Relaxed crystal structures

Cr2C (Pbcn), no spin, relaxed in r2SCAN:
{"group": "Pbcn", "cell": {"a": 4.296, "b": 5.546, "c": 4.859}, "sites": [["Cr", "8d", 0.2379, 0.1133, 0.075], ["C", "4c", 0, 0.3732, 0.25]]}

Cr2C (Pbcn), relaxed in PBEsol:
{"group": "Pbcn", "cell": {"a": 4.296, "b": 5.515, "c": 4.823}, "sites": [["Cr", "8d", 0.241, 0.1161, 0.0762], ["C", "4c", 0, 0.3732, 0.25]]}
